Relaxed crystal structures

Hg4CdSe5 (I-4m2), relaxed in LDA:
{"group": "I-4m2", "cell": {"a": 4.28, "c": 30.261}, "sites": [["Hg", "4e", 0, 0, 0.1997], ["Hg", "4e", 0, 0, 0.4006], ["Cd", "2a", 0, 0, 0], ["Se", "2c", 0, 0.5, 0.25], ["Se", "4f", 0, 0.5, 0.0491], ["Se", "4f", 0, 0.5, 0.6496]]}
